Relaxed structures: GeBi2Te4 on WSTe

In the stack, the two sheets are strained by up to about 3% to share a cell.

The stack (Bi8Ge4S7Te23W7), relaxed in r2SCAN+rVV10:
49
Lattice="8.7543 0 0 -4.3771 7.5814 0 0 0 32.1629" pbc="T T F"
S 3.751 0.717 6.982
S 0.622 1.807 6.985
S 6.258 2.886 6.983
S 3.125 3.976 6.98
S 0 5.054 6.986
S -3.124 6.139 6.984
S 2.501 7.22 6.986
W 0 0 8.479
W 5.628 1.08 8.474
W 2.499 2.167 8.467
W -0.624 3.251 8.478
W 5.006 4.333 8.468
W 1.875 5.418 8.475
W -1.251 6.496 8.476
Te 3.745 0.726 10.382
Te 0.628 1.81 10.393
Te 6.25 2.883 10.385
Te 3.133 3.971 10.374
Te 0.002 5.055 10.397
Te -3.125 6.134 10.393
Te 2.501 7.22 10.397
Te 0.307 0.168 14.178
Te 4.697 0.166 14.185
Te -1.876 3.967 14.183
Te 2.489 3.959 14.193
Bi 0.311 2.697 15.911
Bi 4.689 2.697 15.912
Bi -1.88 6.486 15.909
Bi 2.498 6.491 15.912
Te 2.498 1.435 17.999
Te 6.873 1.433 18
Te 0.308 5.224 17.999
Te 4.69 5.223 17.999
Ge 0.308 0.169 19.663
Ge 4.686 0.169 19.661
Ge -1.881 3.96 19.661
Ge 2.496 3.958 19.662
Te 0.311 2.697 21.316
Te 4.687 2.698 21.316
Te -1.879 6.488 21.316
Te 2.499 6.488 21.316
Bi 2.499 1.434 23.421
Bi 6.876 1.434 23.421
Bi 0.31 5.224 23.421
Bi 4.688 5.224 23.421
Te 0.311 0.17 25.139
Te 4.688 0.17 25.139
Te -1.878 3.961 25.139
Te 2.499 3.961 25.139
